Relaxed structures: Im-3m K(110) on Pm-3m MgAu(110)

3 cells of K(110) on 4 of MgAu(110), with [1-1-1] along [1-10]; the film is strained by +0.2% and +0.2% in the plane and +0.0% along its normal. The learned potential PET-MAD placed the film on the substrate, for up to three pairs of terminations. DFT then relaxed up to 6 Å on each side of the interface, with the rest of the substrate held and the rest of the film rigid, and the same atoms of each slab alone.

The interface (Au20K12Mg20), relaxed in r2SCAN+rVV10:
52
Lattice="0 4.6009 0 -13.0132 0 0 0 0 38.4" pbc="T T F"
Mg -9.76 0 7.393
Mg -6.507 0 7.393
Mg -3.254 0 7.393
Mg -0.001 0 7.393
Au -11.386 2.298 7.556
Au -8.133 2.298 7.556
Au -4.88 2.298 7.556
Au -1.626 2.298 7.556
Au -11.39 4.6 9.749
Au -8.136 4.6 9.749
Au -4.883 4.6 9.749
Au -1.63 4.6 9.749
Mg -9.762 2.301 9.752
Mg -6.508 2.301 9.752
Mg -3.255 2.301 9.752
Mg -0.002 2.301 9.752
Mg -9.76 0 12.044
Mg -6.507 0 12.044
Mg -3.253 0 12.044
Mg 0 0 12.044
Au -11.387 2.3 12.044
Au -8.133 2.3 12.044
Au -4.88 2.3 12.044
Au -1.627 2.3 12.044
Mg -9.756 2.304 14.334
Mg -0.006 2.304 14.342
Au -11.386 0.004 14.407
Au -8.136 0.003 14.391
Au -4.879 0.003 14.358
Au -1.624 0.004 14.386
Mg -6.492 2.303 14.386
Mg -3.264 2.305 14.395
Au -11.38 2.305 16.562
Au -8.175 2.304 16.61
Au -1.582 2.307 16.637
Mg -6.489 0.001 16.671
Mg -3.267 0.009 16.666
Mg -0.008 0.006 16.748
Mg -9.752 0.004 16.761
Au -4.887 2.305 16.758
K -7.058 2.251 19.631
K -2.86 2.359 19.627
K -11.498 2.303 19.726
K -9.265 4.238 23.449
K -0.713 0.364 23.457
K -4.989 2.311 23.654
K -7.073 0.623 27.241
K -11.411 2.157 27.241
K -2.735 3.69 27.241
K -0.565 0.622 30.986
K -4.903 2.155 30.986
K -9.24 3.689 30.986

The strained slab of Im-3m K(110) alone (K12), relaxed in r2SCAN+rVV10:
12
Lattice="0 4.6009 0 -13.0132 0 0 0 0 25.6" pbc="T T F"
K -6.891 0.395 7.204
K -11.226 1.909 7.229
K -2.57 3.435 7.217
K -4.919 2.18 10.938
K -9.249 3.712 10.939
K -0.58 0.612 10.95
K -7.075 0.611 14.651
K -11.413 2.144 14.651
K -2.737 3.678 14.651
K -0.567 0.609 18.396
K -4.905 2.143 18.396
K -9.242 3.677 18.396
